Relaxed structures from a DFT study of these cases:
- an N vacancy with added 2 H near the interface of SiO2 on GaN(1-100)
- an N vacancy near the interface of SiO2 on GaN(1-100)

They can include metastable forms and reference structures, such as a clean host or a free molecule. Learned potentials proposed many of the starting structures, and made any amorphous part.

A periodic cell (Ga80H6N79O70Si35, charge +1), relaxed in r2SCAN:
270
Lattice="12.7344 0 0 0 10.3688 0 -0.7418 0.9081 25.2844" pbc="T T T"
N 10.885 4.712 0.397
Ga 10.899 2.736 0.579
N 4.567 4.856 0.619
Ga 10.925 7.942 0.631
Ga 1.389 8.053 0.603
N 10.844 9.897 0.626
N 1.459 10.043 0.586
Ga 1.398 2.805 0.673
N 7.702 4.627 0.686
N 1.391 4.758 0.659
Ga 7.728 8.028 0.669
Ga 4.587 2.897 0.793
Ga 4.544 8.077 0.79
N 4.616 10.031 0.811
Ga 7.725 2.712 0.935
N 7.69 9.997 0.883
Ga 12.513 0.249 1.482
Ga 9.328 5.374 1.536
Ga 12.476 5.433 1.459
N 12.504 2.199 1.56
Ga 6.161 5.441 1.65
Ga 2.961 5.492 1.59
N 9.331 7.322 1.6
N 12.54 7.385 1.567
Ga 9.338 0.222 1.707
Ga 2.982 0.296 1.682
N 2.975 2.246 1.673
N 9.399 2.167 1.713
N 2.919 7.434 1.66
N 6.153 7.383 1.665
Ga 6.142 0.281 1.824
N 6.106 2.22 1.824
N 12.496 4.798 3.338
Ga 12.503 2.836 3.403
N 2.966 4.823 3.428
N 9.334 4.786 3.407
Ga 9.332 7.983 3.438
Ga 12.521 8.019 3.403
N 12.519 9.984 3.36
Ga 9.362 2.834 3.51
Ga 2.961 2.868 3.495
N 6.143 4.814 3.488
Ga 2.94 8.039 3.487
Ga 6.15 8.014 3.502
N 9.337 9.941 3.509
N 2.962 9.996 3.489
Ga 6.141 2.865 3.6
N 6.14 9.963 3.596
Ga 1.345 5.443 4.328
Ga 10.933 5.432 4.33
N 10.937 7.38 4.349
Ga 7.758 0.243 4.444
Ga 10.95 0.239 4.359
Ga 1.346 0.265 4.355
N 1.349 2.22 4.371
N 7.767 2.202 4.444
N 10.953 2.194 4.4
Ga 7.757 5.435 4.386
Ga 4.539 5.456 4.399
N 1.351 7.393 4.383
N 4.539 7.402 4.41
N 7.747 7.379 4.403
Ga 4.536 0.263 4.451
N 4.53 2.217 4.456
Ga 10.928 2.846 6.225
Ga 1.357 2.853 6.209
N 1.358 4.808 6.185
N 4.55 4.811 6.243
N 7.747 4.8 6.232
N 10.921 4.8 6.188
Ga 1.372 8.034 6.212
Ga 4.549 8.034 6.249
Ga 7.731 8.026 6.237
Ga 10.919 8.025 6.18
N 1.363 9.991 6.199
N 10.93 9.98 6.204
Ga 7.754 2.847 6.269
Ga 4.546 2.858 6.273
N 4.545 9.985 6.271
N 7.741 9.978 6.27
Ga 2.945 0.261 7.149
Ga 9.345 0.257 7.143
Ga 12.513 0.26 7.122
N 2.941 2.215 7.149
N 12.51 2.213 7.147
Ga 9.345 5.437 7.147
Ga 12.505 5.438 7.124
Ga 2.941 5.451 7.141
N 9.335 7.388 7.119
N 12.508 7.388 7.103
N 6.154 2.211 7.175
N 9.348 2.211 7.185
Ga 6.152 5.444 7.157
N 2.958 7.403 7.164
N 6.138 7.396 7.185
Ga 6.143 10.622 7.173
Ga -0.239 8.03 8.909
Ga 9.323 8.04 8.938
Ga -0.235 2.866 8.969
Ga 2.958 2.86 8.97
Ga 6.156 2.855 9.003
Ga 9.333 2.855 9.022
N -0.235 4.811 8.98
N 2.941 4.812 8.987
N 6.157 4.811 9.007
N 9.345 4.801 9.004
Ga 2.973 8.05 9.01
Ga 6.125 8.03 9.033
N -0.225 9.99 8.957
N 2.954 9.998 8.985
N 6.141 9.981 9.009
N 9.333 9.997 8.982
N 1.372 7.396 9.85
N 10.897 7.378 9.823
N 1.356 2.231 9.873
N 4.557 2.196 9.882
Ga 7.76 5.424 9.932
Ga 10.931 5.433 9.949
Ga 1.344 5.46 9.919
Ga 4.54 5.457 9.897
N 7.758 7.38 9.893
Ga 1.364 10.641 9.885
Ga 4.541 10.604 9.928
Ga 7.735 10.636 9.899
Ga 10.931 10.654 9.875
N 7.737 2.223 9.969
N 10.93 2.24 9.952
N 4.53 7.409 10.017
Ga 0.888 8.086 11.583
Ga 11.076 8.059 11.62
Ga 1.368 2.904 11.666
Ga 4.543 2.857 11.677
N 4.55 4.813 11.705
Ga 7.813 8.045 11.678
N 1.363 9.954 11.694
N 7.74 9.989 11.726
N 10.917 10.011 11.691
Ga 7.719 2.85 11.819
Ga 10.97 2.861 11.801
N 7.795 4.799 11.805
N 10.956 4.83 11.846
N 1.319 4.908 11.791
N 4.529 9.961 11.762
Ga 4.547 8.018 11.91
N 2.943 2.226 12.539
N -0.151 2.087 12.642
Ga 9.342 10.61 12.615
N 6.1 2.159 12.74
N 9.347 2.176 12.674
Ga 6.145 5.398 12.655
Ga 2.983 5.459 12.718
N 6.298 7.348 12.673
N 9.477 7.437 12.684
Ga -0.221 10.462 12.667
Ga 2.923 10.575 12.706
Ga 6.126 10.556 12.694
Ga 9.363 5.44 12.781
Ga -0.231 5.421 12.964
N 3.261 7.312 13.256
H 9.36 2.463 13.654
O -0.255 9.033 14.029
Si 2.904 2.851 14.182
O 2.827 4.44 14.205
O 5.985 4.451 14.202
O 6.169 9.556 14.238
O 9.434 9.757 14.233
H 2.773 10.251 14.184
Si 0.063 2.637 14.281
Si 5.774 2.874 14.333
Si 6.423 7.977 14.313
Si 9.284 8.184 14.253
O -0.258 4.196 14.36
Si 12.21 7.514 14.428
O 9.398 5.075 14.6
O 1.547 2.235 14.829
O 4.3 2.37 14.837
Si 3.738 7.469 14.93
O 7.915 7.645 14.921
O 11.747 1.691 15.089
O 5.325 7.104 15.131
O 10.598 7.592 15.21
O 6.736 2.247 15.44
O 3.737 8.922 15.714
H 1.153 6.685 15.792
O 2.803 6.513 15.946
H 10.354 6.928 15.937
O 0.237 7.099 15.941
Si 9.354 4.641 16.137
O 10.31 3.388 16.428
Si 11.344 2.18 16.571
O 7.921 4.195 16.7
Si 7.257 2.73 16.882
O 9.862 5.89 17.12
O 8.212 1.485 17.194
O -0.071 2.755 17.29
Si 3.988 9.198 17.299
O 10.747 0.947 17.416
O 0.496 9.148 17.53
Si 2.915 6.436 17.606
Si 0.195 7.584 17.629
O 2.873 10.321 17.67
O 3.748 7.743 18.018
O 5.37 9.668 18.01
O 6.229 2.931 18.09
O 1.365 6.599 18.113
Si 9.343 1.063 18.222
O 3.533 5.095 18.228
O 11.528 7.308 18.308
Si 1.509 10.027 18.472
Si 10.143 6.504 18.641
Si 0.423 2.532 18.809
O 8.997 10.017 18.837
O 0.828 0.987 19.012
O 1.656 3.502 19.016
O 8.942 7.485 19.05
O 9.462 2.263 19.302
O 4.124 2.739 19.443
Si 3.12 3.991 19.374
Si 5.721 2.525 19.562
Si 5.666 9.829 19.628
O 1.84 9.019 19.662
O 11.998 2.926 19.84
Si 8.559 8.852 19.844
O 6.082 0.996 19.897
O 10.405 5.53 19.905
O 6.95 8.919 20.07
Si 10.613 2.37 20.446
O 4.323 9.526 20.505
O 6.372 3.411 20.752
O 3.096 4.638 20.84
Si 2.92 8.755 20.831
O 10.867 0.858 20.917
O 3.267 7.195 20.853
O 8.146 5.318 21.133
O 5.446 5.812 21.202
O 9.461 9.001 21.193
Si 9.736 5.044 21.336
O 10.073 3.465 21.497
Si 6.665 4.789 21.543
Si 3.85 5.874 21.529
O 12.077 8.968 21.765
Si 10.718 9.87 21.79
O 2.071 9.139 22.133
O 10.336 5.761 22.684
Si 0.593 9.287 22.792
O 3.453 5.821 23.101
O 0.316 10.875 23.097
O 6.682 4.686 23.159
O 10.516 10.422 23.284
O 2.626 0.908 23.824
O 8.206 11.059 23.799
O 8.261 6.604 23.914
O 5.423 11.099 23.865
Si 9.867 6.47 24.089
O 5.618 6.828 24.101
Si 1.091 1.299 24.249
Si 6.887 5.865 24.244
O 0.556 8.427 24.15
Si 9.74 1.042 24.269
O 10.095 2.605 24.344
O 10.431 7.933 24.339
O 0.775 2.862 24.35
Si 4.028 6.644 24.362
H 7.033 8.739 24.445
Si 6.857 1.189 24.528
Si 4.026 1.324 24.487
O 4.069 2.92 24.529
O 3.474 8.129 24.499
O 6.959 2.761 24.651
H 0.683 6.009 24.979

A periodic cell (Ga80H6N79O70Si35, net moment 1 μB), relaxed in r2SCAN:
270
Lattice="12.7344 0 0 0 10.3688 0 -0.7418 0.9081 25.2844" pbc="T T T"
N 10.879 4.723 0.419
Ga 10.894 2.748 0.584
N 4.567 4.861 0.627
Ga 10.923 7.953 0.63
Ga 1.384 8.062 0.601
N 10.841 9.908 0.624
N 1.455 10.052 0.581
Ga 1.394 2.815 0.666
N 7.701 4.638 0.694
N 1.386 4.769 0.656
Ga 7.725 8.036 0.666
Ga 4.585 2.904 0.791
Ga 4.539 8.08 0.779
N 4.613 10.036 0.805
Ga 7.721 2.723 0.932
N 7.687 10.003 0.882
Ga 12.51 0.259 1.478
Ga 9.323 5.387 1.544
Ga 12.474 5.445 1.464
N 12.502 2.21 1.557
Ga 2.958 5.502 1.587
N 9.326 7.334 1.597
N 12.537 7.397 1.569
Ga 9.334 0.233 1.703
Ga 2.978 0.305 1.675
N 9.393 2.178 1.712
N 2.971 2.255 1.667
Ga 6.158 5.451 1.652
N 2.915 7.444 1.655
N 6.149 7.393 1.659
Ga 6.138 0.289 1.818
N 6.102 2.229 1.821
N 12.491 4.811 3.339
Ga 12.498 2.849 3.401
N 2.961 4.834 3.424
N 9.327 4.799 3.41
Ga 9.325 7.998 3.435
Ga 12.516 8.033 3.403
N 12.513 9.998 3.354
Ga 9.355 2.848 3.509
Ga 2.955 2.88 3.49
N 6.139 4.825 3.487
Ga 6.143 8.026 3.496
Ga 2.935 8.051 3.482
N 2.957 10.008 3.481
N 9.33 9.955 3.504
Ga 6.136 2.878 3.597
N 6.134 9.975 3.589
Ga 10.927 5.447 4.33
Ga 1.341 5.457 4.327
N 10.93 7.395 4.341
Ga 1.341 0.277 4.35
Ga 4.53 0.277 4.444
Ga 7.751 0.257 4.439
Ga 10.943 0.254 4.354
N 1.345 2.233 4.364
N 4.524 2.23 4.449
N 7.76 2.215 4.441
N 10.947 2.209 4.394
Ga 7.75 5.45 4.388
Ga 4.535 5.469 4.397
N 1.346 7.407 4.378
N 4.534 7.414 4.401
N 7.74 7.394 4.396
Ga 1.351 2.869 6.204
Ga 10.919 2.864 6.22
N 1.353 4.823 6.178
N 4.547 4.824 6.235
N 7.738 4.816 6.231
N 10.911 4.816 6.182
Ga 1.363 8.046 6.213
Ga 4.542 8.047 6.243
Ga 7.721 8.041 6.235
Ga 10.91 8.041 6.176
N 1.357 10.005 6.19
N 10.92 9.997 6.193
Ga 4.54 2.872 6.269
Ga 7.745 2.863 6.268
N 4.538 9.999 6.258
N 7.731 9.994 6.261
Ga 2.94 0.273 7.141
Ga 9.336 0.274 7.135
Ga 12.505 0.276 7.112
N 2.935 2.227 7.139
N 12.502 2.228 7.132
Ga 2.939 5.466 7.135
Ga 9.336 5.457 7.147
Ga 12.497 5.46 7.117
N 9.325 7.407 7.109
N 12.495 7.407 7.091
Ga 6.132 0.268 7.168
N 6.146 2.227 7.17
N 9.34 2.229 7.177
Ga 6.145 5.46 7.163
N 2.954 7.416 7.152
N 6.127 7.411 7.175
Ga -0.247 8.052 8.914
Ga 9.314 8.056 8.937
N -0.239 10.012 8.94
Ga -0.242 2.882 8.956
Ga 2.951 2.869 8.965
Ga 6.145 2.873 9.003
Ga 9.321 2.878 9.017
N -0.244 4.825 8.961
N 2.945 4.821 8.972
N 6.152 4.827 9.009
N 9.334 4.822 8.999
Ga 6.109 8.042 9.031
Ga 2.959 8.056 9.011
N 2.954 10.006 8.969
N 6.128 9.995 8.995
N 9.319 10.017 8.967
N 1.345 7.417 9.809
N 10.889 7.407 9.811
N 1.345 2.229 9.852
N 4.548 2.206 9.877
N 10.921 2.261 9.938
Ga 7.755 5.447 9.947
Ga 1.344 5.487 9.886
Ga 4.533 5.47 9.909
Ga 10.925 5.469 9.933
N 7.742 7.399 9.873
Ga 1.361 10.633 9.861
Ga 4.534 10.611 9.927
Ga 7.72 10.658 9.886
Ga 10.915 10.669 9.855
N 7.726 2.248 9.963
N 4.52 7.422 10.019
Ga 1.368 2.933 11.635
Ga 4.533 2.87 11.677
N 4.546 4.818 11.713
N 1.33 4.898 11.741
Ga 1.007 7.979 11.686
Ga 11.072 8.035 11.651
Ga 7.809 8.064 11.667
N 1.367 9.938 11.662
N 7.727 10.017 11.696
N 10.9 10.021 11.672
Ga 7.705 2.878 11.822
Ga 10.955 2.929 11.771
N 7.802 4.82 11.826
N 10.982 4.889 11.832
N 4.527 9.968 11.756
Ga 4.569 8.021 11.94
N 2.921 2.213 12.515
Ga -0.217 10.512 12.503
N -0.172 2.115 12.612
N 9.409 7.465 12.629
Ga 9.324 10.639 12.594
N 6.086 2.172 12.744
N 9.348 2.212 12.65
Ga 6.138 5.425 12.673
Ga 2.966 5.508 12.723
N 6.313 7.369 12.671
Ga 2.918 10.565 12.692
Ga 6.127 10.57 12.686
Ga 9.385 5.496 12.799
Ga -0.155 5.74 12.795
N 3.405 7.28 13.319
H 9.352 2.494 13.633
Si 2.857 2.86 14.142
O -0.031 9.035 14.142
O 2.681 4.431 14.15
O 5.978 4.451 14.21
Si 9.345 8.21 14.238
O 6.191 9.585 14.225
O 9.394 9.806 14.193
H 2.762 10.239 14.175
Si 0.015 2.542 14.267
Si 5.742 2.878 14.341
Si 6.484 8.01 14.316
O -0.395 4.132 14.396
H 11.397 4.341 14.6
O 9.668 4.962 14.605
Si 12.16 7.408 14.556
O 1.502 2.227 14.801
O 4.246 2.41 14.817
O 7.967 7.665 14.895
H 0.456 9.41 14.895
Si 3.844 7.401 14.998
O 10.623 7.642 15.035
O 11.723 1.602 15.091
O 5.452 7.137 15.188
O 6.631 2.198 15.477
O 3.749 8.873 15.755
O 0.152 7.048 15.941
O 3.055 6.364 15.976
Si 9.437 4.631 16.187
O 10.393 3.347 16.461
O 7.952 4.136 16.536
Si 11.37 2.096 16.604
Si 7.284 2.704 16.854
O 8.267 1.468 17.123
O 0.006 2.612 17.267
O 9.831 5.731 17.302
Si 3.984 9.136 17.343
O 10.76 0.878 17.451
Si 0.2 7.462 17.507
O 0.537 9.059 17.486
Si 2.935 6.372 17.596
O 2.875 10.27 17.72
O 5.374 9.624 18.039
O 6.364 2.932 18.147
O 1.389 6.525 18.08
O 3.736 7.698 18.076
Si 9.333 1.03 18.217
O 3.555 5.05 18.286
O 11.589 7.26 18.358
Si 1.493 9.919 18.48
Si 10.205 6.486 18.686
Si 0.46 2.427 18.81
O 8.928 10.016 18.858
O 0.795 0.872 19.046
O 1.717 3.358 19.039
O 8.994 7.472 19.099
O 9.457 2.243 19.288
Si 3.152 3.936 19.398
O 4.206 2.723 19.467
Si 5.796 2.491 19.59
Si 5.673 9.785 19.649
O 1.829 8.933 19.685
O 12.005 2.89 19.785
O 6.117 0.949 19.909
Si 8.558 8.824 19.864
O 10.466 5.557 19.999
O 6.946 8.863 20.105
Si 10.622 2.356 20.418
O 4.324 9.495 20.527
O 6.436 3.346 20.813
Si 2.924 8.71 20.84
O 10.878 0.849 20.904
O 3.087 4.577 20.874
O 3.288 7.157 20.913
O 8.171 5.291 21.171
O 5.451 5.738 21.209
O 9.449 9.017 21.22
Si 9.768 5.024 21.368
O 10.103 3.438 21.493
Si 3.856 5.813 21.545
Si 6.694 4.75 21.567
O 12.072 8.962 21.779
Si 10.719 9.872 21.79
O 2.078 9.126 22.143
O 10.343 5.712 22.747
Si 0.598 9.282 22.787
O 3.473 5.771 23.126
O 0.322 10.873 23.092
O 6.698 4.689 23.188
O 10.524 10.44 23.284
O 2.626 0.918 23.82
O 8.206 11.064 23.799
O 8.264 6.63 23.933
O 5.422 11.103 23.863
Si 9.868 6.471 24.11
O 5.619 6.84 24.106
Si 1.089 1.303 24.241
O 0.555 8.43 24.154
Si 9.74 1.053 24.265
O 10.086 2.619 24.349
O 0.771 2.866 24.345
Si 6.892 5.882 24.253
O 10.439 7.935 24.347
Si 4.03 6.636 24.363
H 7.025 8.756 24.441
Si 6.856 1.191 24.526
Si 4.025 1.33 24.483
O 4.072 2.926 24.529
O 3.466 8.117 24.496
O 6.957 2.762 24.654
H 0.675 6.024 24.978

A periodic cell (Ga80H6N79O70Si35, net moment 1 μB), relaxed in r2SCAN:
270
Lattice="12.7344 0 0 0 10.3688 0 -0.7418 0.9081 25.2844" pbc="T T T"
N 10.87 4.723 0.405
Ga 10.889 2.748 0.574
N 4.558 4.87 0.625
Ga 10.916 7.954 0.622
Ga 1.377 8.066 0.604
N 10.835 9.909 0.623
N 1.452 10.055 0.578
Ga 1.388 2.819 0.66
N 7.688 4.639 0.682
N 1.379 4.772 0.65
Ga 7.717 8.041 0.654
Ga 4.579 2.912 0.787
Ga 4.533 8.091 0.782
N 4.609 10.045 0.799
Ga 7.715 2.726 0.925
N 7.682 10.009 0.871
Ga 12.505 0.262 1.472
Ga 9.314 5.388 1.53
Ga 12.464 5.446 1.454
N 12.497 2.212 1.551
Ga 2.949 5.506 1.584
Ga 6.151 5.455 1.646
N 9.316 7.335 1.585
N 12.528 7.398 1.563
Ga 9.328 0.236 1.696
Ga 2.973 0.311 1.67
N 9.388 2.18 1.705
N 2.966 2.261 1.661
N 2.909 7.448 1.653
N 6.144 7.398 1.653
Ga 6.135 0.295 1.811
N 6.097 2.233 1.815
N 12.486 4.812 3.33
N 12.509 9.999 3.347
Ga 12.493 2.85 3.394
N 2.954 4.836 3.42
N 9.321 4.8 3.399
Ga 9.316 7.998 3.422
Ga 12.509 8.034 3.395
Ga 9.351 2.849 3.501
Ga 2.95 2.882 3.485
N 6.132 4.827 3.481
Ga 6.138 8.029 3.488
Ga 2.929 8.054 3.478
N 2.953 10.012 3.475
N 9.324 9.956 3.495
Ga 6.131 2.88 3.592
N 6.13 9.978 3.582
Ga 1.336 0.279 4.343
Ga 10.938 0.254 4.345
Ga 10.921 5.447 4.321
Ga 1.334 5.458 4.322
N 10.921 7.394 4.326
Ga 4.526 0.279 4.436
Ga 7.747 0.258 4.431
N 1.339 2.235 4.359
N 4.519 2.232 4.443
N 7.756 2.217 4.434
N 10.942 2.209 4.386
Ga 7.745 5.45 4.38
Ga 4.528 5.471 4.39
N 1.34 7.408 4.369
N 4.529 7.415 4.393
N 7.733 7.394 4.385
Ga 1.346 2.869 6.2
Ga 10.917 2.862 6.214
N 1.348 4.822 6.174
N 4.54 4.824 6.229
N 7.734 4.814 6.223
N 10.907 4.814 6.173
Ga 1.358 8.046 6.202
Ga 4.537 8.049 6.232
Ga 7.715 8.041 6.22
Ga 10.901 8.04 6.158
N 1.353 10.005 6.181
N 10.916 9.996 6.181
Ga 4.535 2.872 6.263
Ga 7.745 2.862 6.262
N 4.534 10 6.25
N 7.729 9.993 6.252
Ga 2.934 0.273 7.133
Ga 9.335 0.272 7.129
Ga 12.5 0.276 7.103
N 2.931 2.228 7.136
N 12.499 2.228 7.13
Ga 2.933 5.466 7.13
Ga 9.334 5.454 7.138
Ga 12.491 5.457 7.113
N 2.952 7.416 7.142
N 9.315 7.403 7.088
N 12.485 7.402 7.063
Ga 6.13 0.267 7.156
N 6.143 2.226 7.162
N 9.339 2.227 7.171
Ga 6.14 5.457 7.15
N 6.122 7.409 7.164
Ga 12.469 8.046 8.88
Ga 9.306 8.055 8.913
N -0.242 10.007 8.923
Ga -0.246 2.88 8.958
Ga 2.945 2.869 8.963
Ga 6.149 2.868 8.993
Ga 9.33 2.869 9.015
N -0.248 4.82 8.96
N 2.94 4.821 8.97
N 6.146 4.824 8.998
N 9.333 4.813 8.988
Ga 6.113 8.042 9.013
Ga 2.946 8.06 8.998
N 2.947 10.009 8.961
N 6.128 9.993 8.984
N 9.322 10.014 8.959
N 1.329 7.405 9.76
N 10.872 7.389 9.769
N 1.344 2.238 9.857
N 4.549 2.206 9.871
N 10.926 2.258 9.948
Ga 7.755 5.441 9.926
Ga 1.337 5.481 9.888
Ga 4.53 5.464 9.893
Ga 10.919 5.453 9.939
N 7.737 7.395 9.861
Ga 1.345 10.641 9.862
Ga 4.531 10.611 9.906
Ga 7.725 10.65 9.877
Ga 10.926 10.666 9.862
N 7.728 2.239 9.95
N 4.516 7.416 10.008
Ga 0.916 8.015 11.595
Ga 11.08 8.044 11.594
N 1.353 9.963 11.644
Ga 1.352 2.907 11.655
Ga 4.545 2.858 11.67
N 4.549 4.824 11.71
Ga 7.84 8.058 11.653
N 4.536 9.962 11.737
N 7.731 10.007 11.69
N 10.912 10.019 11.66
Ga 7.728 2.87 11.804
Ga 10.973 2.897 11.801
N 7.804 4.813 11.79
N 1.32 4.897 11.756
N 10.976 4.858 11.846
Ga 4.633 8.036 11.888
N 2.937 2.208 12.523
N 9.446 7.465 12.608
Ga 9.343 10.627 12.58
N -0.155 2.099 12.662
N 6.104 2.168 12.725
N 9.35 2.199 12.653
Ga 2.964 5.416 12.704
Ga 6.171 5.402 12.655
N 6.316 7.356 12.66
Ga -0.222 10.398 12.654
Ga 2.906 10.557 12.663
Ga 6.137 10.568 12.674
Ga 9.377 5.487 12.8
Ga -0.206 5.729 12.828
N 3.443 7.256 13.429
H 2.535 7.735 13.351
H 9.346 2.479 13.637
O -0.079 9.033 13.979
H 2.833 10.152 14.134
Si 2.911 2.816 14.164
O 2.747 4.399 14.186
O 5.957 4.447 14.193
Si 9.396 8.208 14.227
O 6.163 9.568 14.211
O 9.424 9.806 14.183
Si 0.102 2.497 14.308
Si 5.784 2.867 14.326
Si 6.523 8.01 14.298
O -0.182 4.127 14.45
Si 12.215 7.567 14.531
O 9.316 5.048 14.587
O 4.305 2.365 14.821
O 1.587 2.158 14.852
O 7.998 7.696 14.874
O 10.656 7.617 15.028
O 11.786 1.597 15.126
H 0.234 4.577 15.2
O 5.539 7.078 15.185
Si 3.954 7.354 15.154
O 6.718 2.213 15.438
O 3.838 8.836 15.826
O 0.211 7.055 15.893
Si 9.314 4.639 16.14
O 3.148 6.308 16.077
O 10.228 3.3 16.261
Si 11.286 2.155 16.563
O 7.872 4.154 16.689
Si 7.231 2.693 16.89
O 8.179 1.445 17.218
O -0.168 2.825 17.294
O 9.829 5.686 17.268
O 10.72 0.927 17.428
Si 3.99 9.15 17.416
Si 0.202 7.452 17.472
O 0.534 9.037 17.517
Si 2.946 6.367 17.698
O 2.872 10.286 17.713
O 6.191 2.853 18.106
O 1.379 6.506 18.078
O 5.379 9.629 18.103
Si 9.32 1.043 18.242
O 3.712 7.72 18.154
O 11.584 7.213 18.303
O 3.575 5.062 18.4
Si 1.469 9.956 18.455
Si 10.192 6.458 18.641
Si 0.391 2.498 18.784
O 0.733 0.933 18.893
O 8.976 10.019 18.898
O 1.68 3.396 18.994
O 8.998 7.47 19.063
O 9.468 2.267 19.295
Si 3.105 3.918 19.46
Si 5.729 2.471 19.603
O 4.129 2.683 19.556
O 1.825 9.057 19.724
Si 5.687 9.776 19.713
O 12.013 2.897 19.868
Si 8.584 8.807 19.867
O 6.094 0.949 19.977
O 10.435 5.543 19.973
O 6.974 8.862 20.13
Si 10.606 2.365 20.452
O 4.345 9.449 20.587
O 6.412 3.379 20.763
O 10.844 0.851 20.93
O 3.012 4.555 20.936
O 3.202 7.138 20.878
Si 2.908 8.715 20.858
O 8.133 5.32 21.156
O 5.388 5.742 21.202
O 9.469 8.974 21.23
Si 9.73 5.037 21.35
O 10.054 3.451 21.507
Si 6.654 4.772 21.543
Si 3.793 5.817 21.55
O 12.079 8.963 21.777
Si 10.718 9.86 21.799
O 2.082 9.101 22.18
O 10.32 5.731 22.721
Si 0.594 9.275 22.799
O 3.43 5.804 23.134
O 0.321 10.868 23.092
O 6.665 4.696 23.165
O 10.524 10.42 23.298
O 2.624 0.929 23.814
O 8.205 11.068 23.791
O 8.246 6.625 23.923
O 5.42 11.115 23.855
Si 9.851 6.473 24.095
O 5.604 6.843 24.097
Si 1.086 1.307 24.238
Si 6.873 5.88 24.239
O 0.534 8.424 24.164
Si 9.739 1.049 24.263
O 10.092 2.613 24.343
O 0.764 2.869 24.34
O 10.422 7.936 24.339
Si 4.016 6.653 24.365
H 7.012 8.76 24.429
Si 6.855 1.2 24.517
Si 4.023 1.34 24.476
O 4.071 2.936 24.524
O 3.461 8.136 24.499
O 6.962 2.771 24.643
H 0.671 6.03 24.972
